Relaxed point defects in HfGe3Lu4O14 (R-3m)

Each is one defect in a periodic cell, named by the atoms that it adds and removes. Nearby atoms may have rearranged, and its site needn't be the most stable one. Unless it was free, the lattice is the bulk crystal's, which may come from another functional.

One O vacancy (Ge12Hf4Lu16O55), relaxed in r2SCAN:
87
Lattice="-7.0159 -4.0506 5.7935 0 8.1013 5.7935 -7.0159 4.0506 -5.7935" pbc="T T T"
Ge -7.034 2.042 -2.867
Ge -8.748 5.082 -2.9
O -6.994 5.696 -2.744
O -5.6 3.225 -2.515
O -8.427 3.255 -2.464
O -5.11 5.254 -1.087
O -7 1.722 -1.022
O -8.891 5.312 -1.024
O -10.559 2.046 -0.757
O -3.462 2.051 -0.804
O -7.055 8.124 -0.714
Lu -5.277 3.077 -0.233
Lu -8.774 3.06 -0.073
Hf -7.013 -0.002 0.147
Lu -1.804 3.027 0.202
Lu -7.043 6.119 0.169
Lu -5.312 9.116 0.169
Lu -8.762 9.11 0.273
O -6.988 4.029 0.715
O -12.49 0.797 0.942
O -8.648 0.942 0.939
O -10.444 4.342 0.942
O -3.598 4.277 0.921
O -1.627 0.84 0.993
O -5.357 0.925 0.985
O -5.011 6.944 1.029
O -9.068 6.956 1.072
O -7.05 10.452 1.072
O -11.902 2.821 2.428
O -2.019 2.955 2.515
O -7.047 6.511 2.461
O -8.477 8.945 2.538
O -5.654 8.924 2.461
O -10.524 0.362 2.567
O -9.083 2.857 2.567
O -3.492 0.404 2.744
O -4.853 2.893 2.742
Ge -12.275 0.98 2.815
Ge -10.494 4.065 2.815
Lu -3.628 -1.956 2.908
Ge -8.772 1.014 2.861
Ge -5.227 1.055 2.893
Lu -13.811 3.923 2.922
Lu -6.92 3.881 2.859
Ge -3.425 4.247 2.867
Ge -1.882 6.918 2.867
Ge -12.283 7.061 2.893
Ge -8.794 7.096 2.926
Ge -5.316 7.12 2.89
O -8.419 -0.83 3.02
O -6.999 1.63 3.02
O -11.938 5.234 3.049
O -5.605 -0.815 3.209
O -9.101 5.263 3.278
O -5.005 5.294 3.292
O -10.54 7.696 3.33
O -3.579 7.763 3.292
O -10.613 3.824 4.706
O -7.077 -2.179 4.829
O -8.918 1.098 4.756
O -5.16 1.142 4.829
O -3.351 3.97 4.795
O -1.605 6.993 4.795
O -12.554 7.07 4.77
O -8.499 7.226 4.772
O -5.549 7.254 4.759
O -7.015 3.998 4.989
Lu -8.811 5.056 5.561
Lu -5.254 5.099 5.62
Lu -3.535 8.077 5.62
Lu -5.313 -0.983 5.732
Hf -10.521 2.024 5.692
Hf -3.529 2.08 5.683
Lu -10.545 8.094 5.72
Lu -7.032 2.074 5.996
O -10.491 6.063 6.509
O -7.021 0.003 6.598
O -3.587 6.122 6.572
O -9.011 3.002 6.715
O -5.049 3.014 6.787
O -6.988 6.202 6.779
O -7.077 2.296 8.308
O -8.44 4.781 8.535
O -5.604 4.848 8.537
Ge -7.035 6.024 8.687
Lu -10.329 6.078 8.653
Hf -7.074 4.042 11.476
